Relaxed structures from a DFT study of gaseous Rh(CO)(PH3); name: carbonyl(phosphine)rhodium

They can include metastable forms and fragments. An ion may have rearranged or come apart. Learned potentials proposed many of the starting structures.

The neutral form of Rh(CO)(PH3) (1 C, 3 H, 1 O, 1 P and 1 Rh atoms, doublet), relaxed in ωB97X-D3(BJ):
7
pbc="F F F"
Rh -0.049 -0.293 -0.865
C -0.057 -0.869 -2.686
O -0.052 -1.208 -3.771
P 0.021 0.427 1.33
H 0.271 1.784 1.613
H 0.971 -0.117 2.216
H -1.104 0.277 2.164

The cation of Rh(CO)(PH3) (1 C, 3 H, 1 O, 1 P and 1 Rh atoms, charge +1, singlet), relaxed in ωB97X-D3(BJ):
7
pbc="F F F"
Rh -1.358 -0.649 0.773
C -1.115 -1.086 -0.973
O -0.975 -1.366 -2.059
P 0.487 0.527 0.576
H 0.49 1.565 -0.364
H 0.808 1.181 1.778
H 1.662 -0.172 0.27

The anion of Rh(CO)(PH3) (1 C, 3 H, 1 O, 1 P and 1 Rh atoms, charge -1, singlet), relaxed in ωB97X-D3(BJ):
7
pbc="F F F"
Rh -1.138 -0.552 -0.599
C -0.43 -0.627 -2.266
O 0.29 -0.545 -3.189
P -0.074 0.2 1.124
H 0.414 1.535 1.028
H 1.211 -0.371 1.35
H -0.274 0.359 2.551
